Relaxed structures from a DFT study of the Al vacancy at the antiphase boundary on (110) in RhAl (Pm-3m)

They can include metastable forms and reference structures, such as a clean host or a free molecule. Learned potentials proposed many of the starting structures, and made any amorphous part.

A guest at one site (Al65Rh66), relaxed in r2SCAN:
131
Lattice="0 8.4251 0 -8.9361 0 0 -1.4894 0.828 23.3657" pbc="T T T"
Rh -8.933 1.667 0.919
Rh -5.954 1.666 0.92
Rh -2.976 1.666 0.919
Al -7.444 3.772 0.923
Al -4.465 3.772 0.923
Al -1.486 3.772 0.923
Rh -8.933 5.879 0.918
Rh -5.954 5.879 0.919
Rh -2.976 5.879 0.918
Al -7.444 7.985 0.923
Al -4.465 7.985 0.923
Al -1.487 7.985 0.923
Al -7.444 1.667 3.037
Al -4.465 1.666 3.038
Al -1.487 1.667 3.037
Rh -8.933 3.775 3.019
Rh -5.954 3.774 3.02
Rh -2.976 3.774 3.019
Al -7.444 5.88 3.035
Al -4.465 5.88 3.035
Al -1.486 5.88 3.035
Rh -8.933 7.987 3.02
Rh -5.955 7.987 3.022
Rh -2.976 7.987 3.022
Rh -8.933 1.669 5.12
Rh -5.955 1.667 5.121
Rh -2.976 1.667 5.121
Al -7.443 3.771 5.148
Al -4.465 3.77 5.148
Al -1.487 3.77 5.148
Rh -8.933 5.878 5.117
Rh -5.954 5.88 5.119
Rh -2.976 5.88 5.119
Al -7.444 7.984 5.152
Al -4.464 7.985 5.156
Al -1.485 7.984 5.152
Rh -8.932 3.767 7.205
Rh -5.955 3.762 7.204
Rh -2.974 3.762 7.204
Rh -8.932 7.97 7.206
Rh -5.956 7.977 7.212
Rh -2.973 7.977 7.213
Al -7.452 1.652 7.283
Al -4.464 1.655 7.283
Al -1.476 1.652 7.284
Al -7.443 5.871 7.277
Al -4.464 5.87 7.275
Al -1.486 5.871 7.278
Rh -8.931 1.584 9.302
Rh -5.963 1.582 9.315
Rh -2.964 1.582 9.318
Rh -8.932 5.805 9.311
Rh -5.953 5.794 9.303
Rh -2.974 5.794 9.304
Al -7.444 3.709 9.39
Al -4.465 3.708 9.395
Al -1.485 3.709 9.391
Al -7.465 7.931 9.435
Al -4.464 7.922 9.401
Al -1.463 7.932 9.438
Al -5.988 0.464 11.619
Al -2.939 0.463 11.62
Al -8.934 4.686 11.615
Al -5.985 4.677 11.618
Al -2.945 4.676 11.619
Rh -7.453 2.601 11.671
Rh -4.467 2.585 11.679
Rh -1.477 2.6 11.671
Rh -7.431 6.787 11.68
Rh -4.466 6.797 11.684
Rh -1.502 6.786 11.681
Al -8.934 2.461 13.689
Al -5.968 2.504 13.708
Al -2.963 2.504 13.707
Al -5.961 6.718 13.714
Al -2.971 6.717 13.714
Al -8.935 6.753 13.692
Rh -7.456 4.608 13.802
Rh -4.466 4.608 13.783
Rh -1.476 4.607 13.803
Rh -7.436 8.821 13.796
Rh -4.466 8.827 13.779
Rh -1.497 8.821 13.797
Al -5.954 4.599 15.843
Al -2.977 4.599 15.843
Al -8.934 8.812 15.833
Al -5.968 8.812 15.823
Al -2.963 8.811 15.824
Rh -7.446 2.496 15.88
Rh -4.465 2.489 15.871
Rh -1.485 2.495 15.881
Al -8.934 4.597 15.851
Rh -7.448 6.694 15.882
Rh -4.466 6.707 15.87
Rh -1.483 6.694 15.883
Al -8.934 2.488 17.956
Al -5.955 2.488 17.952
Al -2.975 2.488 17.952
Rh -7.443 4.593 17.982
Rh -4.465 4.595 17.973
Rh -1.488 4.593 17.982
Al -8.933 6.701 17.957
Al -5.955 6.703 17.952
Al -2.975 6.703 17.952
Rh -7.444 8.806 17.971
Rh -4.465 8.808 17.965
Rh -1.486 8.806 17.972
Rh -7.443 2.488 20.075
Rh -4.465 2.489 20.072
Rh -1.487 2.488 20.076
Al -8.933 4.596 20.071
Al -5.954 4.596 20.07
Al -2.976 4.596 20.069
Rh -7.443 6.703 20.076
Rh -4.465 6.703 20.072
Rh -1.487 6.703 20.075
Al -8.933 8.808 20.067
Al -5.954 8.809 20.065
Al -2.976 8.809 20.065
Al -8.933 2.491 22.179
Al -5.954 2.491 22.178
Al -2.976 2.491 22.178
Rh -7.444 4.598 22.181
Rh -4.465 4.598 22.179
Rh -1.487 4.598 22.18
Al -8.933 6.705 22.178
Al -5.954 6.705 22.178
Al -2.976 6.705 22.178
Rh -7.443 8.811 22.179
Rh -4.465 8.811 22.178
Rh -1.486 8.811 22.18

A guest at one site (Al65Rh66), relaxed in r2SCAN:
131
Lattice="0 8.4251 0 -8.9361 0 0 -1.4894 0.828 23.3657" pbc="T T T"
Rh -8.934 1.668 0.915
Rh -5.954 1.667 0.916
Rh -2.976 1.668 0.915
Al -7.444 3.773 0.92
Al -4.465 3.773 0.92
Al -1.486 3.773 0.919
Rh -8.933 5.88 0.917
Rh -5.954 5.88 0.917
Rh -2.976 5.88 0.916
Al -7.444 7.986 0.92
Al -4.465 7.986 0.919
Al -1.486 7.986 0.919
Al -7.443 1.667 3.033
Al -4.465 1.667 3.033
Al -1.487 1.667 3.033
Rh -8.933 3.774 3.018
Rh -5.954 3.774 3.019
Rh -2.976 3.774 3.019
Al -7.444 5.879 3.034
Al -4.465 5.879 3.035
Al -1.486 5.879 3.033
Rh -8.933 7.987 3.017
Rh -5.954 7.987 3.019
Rh -2.976 7.987 3.018
Rh -8.933 1.665 5.117
Rh -5.954 1.665 5.119
Rh -2.976 1.665 5.119
Al -7.444 3.769 5.15
Al -1.485 3.769 5.15
Rh -8.933 5.879 5.116
Rh -5.954 5.878 5.119
Rh -2.975 5.878 5.119
Al -7.443 7.983 5.148
Al -4.465 7.983 5.15
Al -1.486 7.983 5.148
Al -4.465 3.769 5.151
Rh -8.932 3.758 7.207
Rh -5.954 3.757 7.209
Rh -2.975 3.757 7.209
Rh -8.932 7.973 7.204
Rh -5.954 7.973 7.209
Rh -2.974 7.972 7.209
Al -7.444 1.653 7.278
Al -4.464 1.651 7.286
Al -1.484 1.654 7.278
Al -7.444 5.863 7.278
Al -4.464 5.864 7.278
Al -1.484 5.863 7.278
Rh -8.933 1.574 9.314
Rh -5.958 1.573 9.319
Rh -2.969 1.575 9.32
Rh -8.931 5.781 9.307
Rh -5.951 5.783 9.309
Rh -2.975 5.782 9.31
Al -7.445 3.692 9.418
Al -4.465 3.696 9.403
Al -1.483 3.692 9.42
Al -7.45 7.91 9.399
Al -4.465 7.911 9.406
Al -1.479 7.91 9.399
Al -5.971 0.473 11.627
Al -2.96 0.473 11.628
Al -8.933 4.665 11.644
Al -5.962 4.669 11.624
Al -2.969 4.668 11.624
Al -8.934 0.49 11.656
Rh -7.479 2.594 11.709
Rh -4.466 2.582 11.702
Rh -1.449 2.594 11.714
Rh -7.45 6.794 11.673
Rh -4.466 6.797 11.7
Rh -1.485 6.794 11.673
Al -6 2.507 13.725
Al -2.933 2.507 13.726
Al -8.935 6.72 13.725
Al -5.989 6.718 13.728
Al -2.944 6.718 13.729
Rh -7.45 4.613 13.781
Rh -4.466 4.611 13.788
Rh -1.483 4.614 13.781
Rh -7.444 8.817 13.784
Rh -4.466 8.826 13.788
Rh -1.489 8.816 13.785
Al -8.934 4.566 15.811
Al -5.969 4.6 15.833
Al -2.962 4.6 15.834
Al -5.966 8.82 15.835
Al -2.965 8.819 15.835
Al -8.934 8.854 15.811
Rh -7.437 2.494 15.877
Rh -4.465 2.495 15.864
Rh -1.494 2.495 15.878
Rh -7.453 6.707 15.89
Rh -4.466 6.707 15.869
Rh -1.479 6.707 15.891
Al -8.933 2.494 17.934
Al -5.969 2.494 17.926
Al -2.961 2.494 17.926
Rh -7.447 4.606 17.98
Rh -4.465 4.597 17.966
Rh -1.483 4.605 17.98
Al -8.933 6.706 17.957
Al -5.953 6.706 17.951
Al -2.977 6.706 17.951
Rh -7.447 8.804 17.979
Rh -4.465 8.814 17.967
Rh -1.483 8.804 17.979
Rh -7.444 2.493 20.068
Rh -4.465 2.493 20.061
Rh -1.486 2.493 20.068
Al -8.933 4.599 20.066
Al -5.955 4.598 20.06
Al -2.976 4.598 20.06
Rh -7.442 6.706 20.08
Rh -4.465 6.706 20.071
Rh -1.488 6.705 20.08
Al -8.933 8.812 20.065
Al -5.955 8.814 20.06
Al -2.975 8.814 20.06
Al -8.933 2.494 22.172
Al -5.954 2.494 22.169
Al -2.977 2.494 22.169
Rh -7.443 4.599 22.177
Rh -4.465 4.6 22.174
Rh -1.487 4.599 22.177
Al -8.933 6.707 22.177
Al -5.954 6.707 22.175
Al -2.976 6.707 22.175
Rh -7.443 8.814 22.177
Rh -4.465 8.814 22.174
Rh -1.487 8.814 22.177

A guest at one site (Al65Rh66), relaxed in r2SCAN:
131
Lattice="0 8.4251 0 -8.9361 0 0 -1.4894 0.828 23.3657" pbc="T T T"
Rh -8.934 1.666 0.914
Rh -5.954 1.666 0.914
Rh -2.976 1.666 0.911
Al -7.444 3.773 0.918
Al -4.465 3.773 0.916
Al -1.487 3.773 0.916
Rh -8.934 5.881 0.914
Rh -5.954 5.881 0.914
Rh -2.976 5.881 0.911
Al -7.444 7.986 0.914
Al -4.464 7.986 0.911
Al -1.488 7.986 0.911
Al -7.444 1.665 3.03
Al -4.466 1.665 3.03
Al -1.487 1.665 3.03
Rh -8.934 3.773 3.015
Rh -5.955 3.773 3.016
Rh -2.977 3.773 3.014
Al -7.444 5.879 3.029
Al -4.466 5.879 3.029
Al -1.487 5.879 3.029
Rh -8.934 7.986 3.014
Rh -5.955 7.986 3.015
Rh -2.977 7.986 3.014
Rh -8.934 1.664 5.115
Rh -5.955 1.664 5.116
Rh -2.977 1.664 5.116
Al -7.444 3.768 5.144
Al -4.466 3.768 5.145
Al -1.487 3.768 5.144
Rh -8.934 5.877 5.114
Rh -5.955 5.877 5.115
Rh -2.977 5.877 5.114
Al -7.444 7.981 5.145
Al -4.466 7.981 5.146
Al -1.487 7.981 5.145
Rh -8.933 3.757 7.201
Rh -5.954 3.757 7.204
Rh -2.976 3.757 7.204
Rh -8.933 7.971 7.203
Rh -5.954 7.97 7.206
Rh -2.976 7.97 7.206
Al -7.443 1.65 7.278
Al -4.465 1.649 7.281
Al -1.487 1.65 7.278
Al -7.443 5.864 7.274
Al -4.465 5.864 7.275
Al -1.487 5.864 7.274
Rh -8.933 1.573 9.31
Rh -5.955 1.57 9.316
Rh -2.973 1.57 9.317
Rh -8.933 5.787 9.302
Rh -5.951 5.786 9.308
Rh -2.978 5.786 9.308
Al -7.445 3.697 9.395
Al -4.466 3.692 9.4
Al -1.487 3.698 9.395
Al -7.444 7.909 9.403
Al -4.465 7.913 9.413
Al -1.486 7.909 9.404
Al -8.933 0.461 11.634
Al -8.932 4.675 11.616
Al -5.95 4.673 11.621
Al -2.979 4.673 11.621
Al -5.975 0.46 11.657
Al -2.954 0.461 11.658
Rh -7.449 2.587 11.692
Rh -4.465 2.576 11.704
Rh -1.481 2.587 11.692
Rh -7.449 6.786 11.694
Rh -4.465 6.798 11.705
Rh -1.48 6.786 11.694
Al -5.966 2.504 13.742
Al -2.964 2.504 13.742
Al -5.967 6.729 13.742
Al -2.963 6.729 13.741
Al -8.933 2.479 13.766
Rh -7.451 4.615 13.776
Rh -4.465 4.614 13.802
Rh -1.479 4.615 13.776
Al -8.933 6.756 13.767
Rh -7.453 8.832 13.798
Rh -4.465 8.827 13.812
Rh -1.477 8.831 13.799
Rh -7.444 2.506 15.873
Rh -4.464 2.496 15.879
Rh -1.485 2.506 15.873
Al -8.933 4.606 15.851
Al -5.986 4.605 15.852
Al -2.943 4.605 15.852
Rh -7.443 6.7 15.874
Rh -4.464 6.709 15.879
Rh -1.486 6.7 15.875
Al -6.006 8.818 15.854
Al -2.924 8.818 15.854
Al -8.933 2.457 17.917
Al -5.968 2.491 17.943
Al -2.961 2.491 17.943
Al -8.933 6.745 17.917
Al -5.967 6.712 17.943
Al -2.962 6.712 17.943
Rh -7.451 4.6 17.992
Rh -4.464 4.6 17.97
Rh -1.478 4.6 17.992
Rh -7.44 8.812 17.979
Rh -4.464 8.813 17.962
Rh -1.489 8.813 17.979
Al -8.933 8.813 20.046
Al -5.969 8.813 20.034
Al -2.96 8.813 20.034
Rh -7.447 2.5 20.078
Rh -4.465 2.492 20.064
Rh -1.483 2.5 20.078
Al -8.933 4.6 20.066
Al -5.953 4.6 20.061
Al -2.977 4.6 20.061
Rh -7.447 6.7 20.078
Rh -4.465 6.708 20.065
Rh -1.483 6.7 20.078
Al -8.933 2.494 22.172
Al -5.955 2.492 22.166
Al -2.976 2.492 22.166
Rh -7.443 4.601 22.182
Rh -4.465 4.601 22.174
Rh -1.488 4.601 22.182
Al -8.933 6.707 22.172
Al -5.955 6.709 22.166
Al -2.975 6.709 22.166
Rh -7.444 8.813 22.171
Rh -4.465 8.813 22.163
Rh -1.486 8.813 22.172

A guest at one site (Al65Rh66), relaxed in r2SCAN:
131
Lattice="0 8.4251 0 -8.9361 0 0 -1.4894 0.828 23.3657" pbc="T T T"
Rh -8.931 1.673 0.918
Rh -5.958 1.673 0.917
Rh -2.976 1.664 0.904
Al -7.444 3.772 0.915
Al -4.465 3.772 0.91
Al -1.488 3.772 0.91
Rh -8.93 5.873 0.918
Rh -5.958 5.873 0.917
Rh -2.976 5.881 0.904
Al -7.444 7.985 0.895
Al -4.481 7.985 0.882
Al -1.472 7.985 0.883
Al -7.445 1.664 3.024
Al -4.467 1.663 3.018
Al -1.487 1.663 3.018
Rh -8.935 3.772 3.017
Rh -5.954 3.772 3.017
Rh -2.977 3.772 3.009
Al -7.445 5.878 3.024
Al -4.467 5.879 3.018
Al -1.487 5.879 3.018
Rh -8.934 7.985 3.007
Rh -5.955 7.984 3.007
Rh -2.977 7.984 2.998
Rh -8.936 1.662 5.11
Rh -5.955 1.661 5.11
Rh -2.977 1.662 5.106
Al -7.445 3.767 5.138
Al -4.466 3.767 5.137
Al -1.487 3.767 5.137
Rh -8.935 5.876 5.11
Rh -5.955 5.876 5.11
Rh -2.977 5.876 5.106
Al -7.445 7.98 5.134
Al -4.465 7.979 5.131
Al -1.489 7.979 5.131
Rh -8.934 3.756 7.198
Rh -5.955 3.756 7.198
Rh -2.977 3.756 7.196
Rh -8.935 7.969 7.196
Rh -5.955 7.969 7.196
Rh -2.977 7.969 7.195
Al -7.444 1.649 7.268
Al -4.466 1.648 7.268
Al -1.487 1.648 7.268
Al -7.444 5.862 7.268
Al -4.465 5.862 7.267
Al -1.487 5.862 7.267
Rh -8.933 1.574 9.303
Rh -5.953 1.574 9.304
Rh -2.976 1.573 9.303
Rh -8.933 5.787 9.303
Rh -5.953 5.787 9.303
Rh -2.976 5.787 9.303
Al -7.444 3.696 9.389
Al -4.466 3.696 9.39
Al -1.487 3.696 9.389
Al -7.444 7.91 9.39
Al -4.465 7.908 9.391
Al -1.487 7.909 9.39
Al -8.933 0.463 11.617
Al -5.953 0.463 11.62
Al -2.977 0.463 11.62
Al -8.932 4.676 11.613
Al -5.954 4.676 11.614
Al -2.975 4.676 11.614
Rh -7.443 2.583 11.696
Rh -4.466 2.584 11.7
Rh -1.488 2.583 11.695
Rh -7.443 6.798 11.696
Rh -4.465 6.798 11.701
Rh -1.488 6.798 11.696
Al -8.933 2.51 13.732
Al -5.955 2.508 13.739
Al -2.975 2.508 13.739
Al -8.933 6.724 13.733
Al -5.955 6.725 13.739
Al -2.975 6.725 13.739
Rh -7.442 4.616 13.794
Rh -4.464 4.616 13.802
Rh -1.487 4.616 13.794
Rh -7.443 8.828 13.805
Rh -4.464 8.828 13.817
Rh -1.486 8.828 13.805
Rh -7.446 2.504 15.88
Rh -4.464 2.496 15.894
Rh -1.481 2.504 15.881
Al -8.932 4.606 15.859
Al -5.953 4.606 15.864
Al -2.975 4.606 15.864
Rh -7.446 6.704 15.881
Rh -4.464 6.712 15.894
Rh -1.481 6.704 15.881
Al -8.932 8.818 15.878
Al -5.969 8.818 15.892
Al -2.958 8.818 15.893
Al -8.932 2.457 18.005
Al -5.966 2.49 17.979
Al -2.962 2.49 17.979
Rh -7.451 4.601 17.964
Rh -4.464 4.601 17.987
Rh -1.477 4.601 17.964
Al -8.932 6.746 18.005
Al -5.967 6.713 17.979
Al -2.961 6.713 17.979
Rh -7.441 8.814 17.977
Rh -4.464 8.813 17.997
Rh -1.486 8.813 17.978
Rh -7.442 2.506 20.076
Rh -4.464 2.493 20.077
Rh -1.487 2.506 20.076
Al -8.933 4.6 20.073
Al -5.984 4.6 20.073
Al -2.945 4.6 20.073
Rh -7.442 6.694 20.076
Rh -4.464 6.707 20.077
Rh -1.487 6.694 20.077
Al -6.009 8.813 20.073
Al -2.92 8.813 20.073
Al -8.933 2.456 22.135
Al -8.933 6.745 22.135
Al -5.968 2.489 22.162
Al -2.962 2.489 22.162
Rh -7.451 4.6 22.195
Rh -4.465 4.6 22.172
Rh -1.479 4.601 22.195
Al -5.967 6.712 22.162
Al -2.962 6.711 22.162
Rh -7.442 8.813 22.182
Rh -4.465 8.813 22.162
Rh -1.489 8.813 22.183

A guest at one site (Al65Rh66), relaxed in r2SCAN:
131
Lattice="0 8.4251 0 -8.9361 0 0 -1.4894 0.828 23.3657" pbc="T T T"
Rh -8.937 1.665 0.92
Rh -5.953 1.665 0.919
Rh -2.976 1.666 0.899
Al -7.445 3.732 0.877
Al -4.479 3.766 0.904
Al -1.474 3.766 0.904
Rh -8.926 5.878 0.932
Rh -5.963 5.878 0.932
Rh -2.977 5.878 0.909
Al -7.445 8.023 0.877
Al -4.479 7.989 0.904
Al -1.474 7.989 0.904
Al -7.445 1.663 3.006
Al -4.482 1.663 2.993
Al -1.472 1.663 2.993
Rh -8.932 3.777 3.016
Rh -5.959 3.777 3.016
Rh -2.977 3.769 3.003
Al -7.445 5.876 3.025
Al -4.466 5.876 3.02
Al -1.488 5.876 3.02
Rh -8.931 7.977 3.016
Rh -5.959 7.977 3.016
Rh -2.977 7.985 3.003
Rh -8.935 1.661 5.104
Rh -5.956 1.661 5.104
Rh -2.978 1.661 5.094
Al -7.445 3.765 5.134
Al -4.467 3.763 5.128
Al -1.487 3.763 5.128
Rh -8.936 5.873 5.114
Rh -5.955 5.873 5.114
Rh -2.978 5.873 5.106
Al -7.445 7.978 5.134
Al -4.467 7.98 5.128
Al -1.487 7.98 5.128
Rh -8.935 3.754 7.195
Rh -5.955 3.754 7.195
Rh -2.977 3.754 7.191
Rh -8.935 7.968 7.195
Rh -5.955 7.968 7.195
Rh -2.977 7.968 7.191
Al -7.445 1.648 7.262
Al -4.465 1.648 7.259
Al -1.488 1.648 7.259
Al -7.445 5.86 7.266
Al -4.466 5.86 7.264
Al -1.487 5.86 7.264
Rh -8.934 1.574 9.299
Rh -5.953 1.574 9.3
Rh -2.976 1.573 9.298
Rh -8.933 5.786 9.302
Rh -5.953 5.786 9.302
Rh -2.976 5.785 9.3
Al -7.445 3.695 9.385
Al -4.466 3.694 9.385
Al -1.487 3.694 9.384
Al -7.445 7.909 9.384
Al -4.466 7.908 9.384
Al -1.487 7.908 9.384
Al -8.932 0.465 11.61
Al -5.953 0.465 11.61
Al -2.975 0.466 11.61
Al -8.932 4.676 11.611
Al -5.953 4.677 11.611
Al -2.975 4.677 11.61
Rh -7.443 2.586 11.695
Rh -4.465 2.587 11.696
Rh -1.487 2.586 11.695
Rh -7.444 6.799 11.693
Rh -4.465 6.8 11.695
Rh -1.487 6.799 11.693
Al -8.932 2.512 13.733
Al -5.952 2.512 13.736
Al -2.976 2.512 13.736
Al -8.932 6.725 13.728
Al -5.954 6.725 13.73
Al -2.975 6.725 13.73
Rh -7.442 4.617 13.8
Rh -4.464 4.617 13.803
Rh -1.486 4.617 13.8
Rh -7.442 8.831 13.799
Rh -4.464 8.831 13.803
Rh -1.486 8.831 13.799
Rh -7.442 2.499 15.89
Rh -4.463 2.499 15.9
Rh -1.484 2.499 15.891
Al -8.932 4.607 15.861
Al -5.953 4.605 15.866
Al -2.974 4.605 15.866
Rh -7.441 6.712 15.88
Rh -4.463 6.712 15.888
Rh -1.486 6.712 15.88
Al -8.932 8.82 15.861
Al -5.953 8.822 15.866
Al -2.974 8.822 15.866
Al -8.932 2.496 17.989
Al -5.968 2.496 18.001
Al -2.959 2.496 18.002
Rh -7.445 4.608 17.978
Rh -4.463 4.6 17.991
Rh -1.482 4.608 17.978
Al -8.932 6.709 17.97
Al -5.952 6.709 17.974
Al -2.975 6.709 17.974
Rh -7.445 8.808 17.978
Rh -4.464 8.816 17.991
Rh -1.482 8.808 17.979
Rh -7.44 2.495 20.075
Rh -4.464 2.494 20.095
Rh -1.488 2.494 20.076
Al -8.932 4.562 20.117
Al -5.967 4.596 20.09
Al -2.962 4.596 20.09
Rh -7.45 6.707 20.063
Rh -4.464 6.707 20.085
Rh -1.478 6.707 20.063
Al -5.967 8.819 20.09
Al -2.962 8.819 20.09
Al -8.932 8.853 20.117
Al -6.01 2.494 22.18
Al -2.92 2.494 22.18
Rh -7.442 4.613 22.18
Rh -4.465 4.599 22.18
Rh -1.488 4.613 22.18
Al -8.933 6.706 22.18
Al -5.985 6.706 22.18
Al -2.946 6.707 22.18
Rh -7.442 8.8 22.18
Rh -4.465 8.814 22.18
Rh -1.488 8.8 22.18
